Relaxed surfaces of CaInHg2 (Fm-3m)

Miller indices refer to the conventional cell with roughly a = 7.3 Å. A slab's termination, or an adsorbate's site, needn't be the most stable one. Unless it was free, the lattice is the bulk crystal's, which may come from another functional.

A (110) slab with O added as an adsorbate (3 Ca, 6 Hg, 3 In and 1 O atoms), relaxed in RPBE with the first 8 atoms held:
13
Lattice="5.3451 0 0 0 7.559 0 0 0 20.3651" pbc="T T F"
Hg 2.673 1.939 5.955
Hg 2.673 5.62 5.955
Ca 0 0 6.311
In 0 3.78 6.268
In 2.673 0 8.933
Hg 0 1.906 8.933
Ca 2.673 3.78 8.933
Hg 0 5.653 8.933
Hg 2.223 2.171 11.514
Ca 4.925 0 11.895
Hg 2.224 5.636 11.904
In 4.865 3.847 12.369
O 0.006 1.84 12.754

A (110) slab with O added as an adsorbate (3 Ca, 6 Hg, 3 In and 1 O atoms), relaxed in RPBE with the first 8 atoms held:
13
Lattice="5.3451 0 0 0 7.559 0 0 0 20.3651" pbc="T T F"
Hg 2.673 1.939 5.955
Hg 2.673 5.62 5.955
Ca 0 0 6.311
In 0 3.78 6.268
In 2.673 0 8.933
Hg 0 1.906 8.933
Ca 2.673 3.78 8.933
Hg 0 5.653 8.933
Hg 2.606 1.977 11.508
Hg 2.606 5.582 11.508
In 5.177 3.78 11.635
Ca 5.298 0 12.195
O 1.981 0 12.684

A (110) slab (3 Ca, 6 Hg and 3 In atoms), relaxed in RPBE with the first 8 atoms held:
12
Lattice="5.3451 0 0 0 7.559 0 0 0 20.3651" pbc="T T F"
Hg 2.673 1.939 5.955
Hg 2.673 5.62 5.955
Ca 0 0 6.311
In 0 3.78 6.268
In 2.673 0 8.933
Hg 0 1.906 8.933
Ca 2.673 3.78 8.933
Hg 0 5.653 8.933
Ca 0.031 7.558 11.539
In 0.024 3.781 11.617
Hg 2.703 1.95 11.85
Hg 2.705 5.604 11.851

A (110) slab with CO added as an adsorbate (1 C, 3 Ca, 6 Hg, 3 In and 1 O atoms), relaxed in RPBE with the first 8 atoms held:
14
Lattice="5.3451 0 0 0 7.559 0 0 0 20.3651" pbc="T T F"
Hg 2.673 1.939 5.955
Hg 2.673 5.62 5.955
Ca 0 0 6.311
In 0 3.78 6.268
In 2.673 0 8.933
Hg 0 1.906 8.933
Ca 2.673 3.78 8.933
Hg 0 5.653 8.933
Ca 0 0.003 11.577
In 0 3.781 11.59
Hg 2.672 1.969 11.871
Hg 2.672 5.59 11.863
C 0.007 0.215 14.176
O 0.009 0.324 15.317

A (110) slab with CO added as an adsorbate (1 C, 3 Ca, 6 Hg, 3 In and 1 O atoms), relaxed in RPBE with the first 8 atoms held:
14
Lattice="5.3451 0 0 0 7.559 0 0 0 20.3651" pbc="T T F"
Hg 2.673 1.939 5.955
Hg 2.673 5.62 5.955
Ca 0 0 6.311
In 0 3.78 6.268
In 2.673 0 8.933
Hg 0 1.906 8.933
Ca 2.673 3.78 8.933
Hg 0 5.653 8.933
Ca 0.001 0.002 11.58
In 0.001 3.776 11.583
Hg 2.674 1.959 11.824
Hg 2.674 5.599 11.814
O 0.001 7.555 14.665
C 0 7.552 15.807
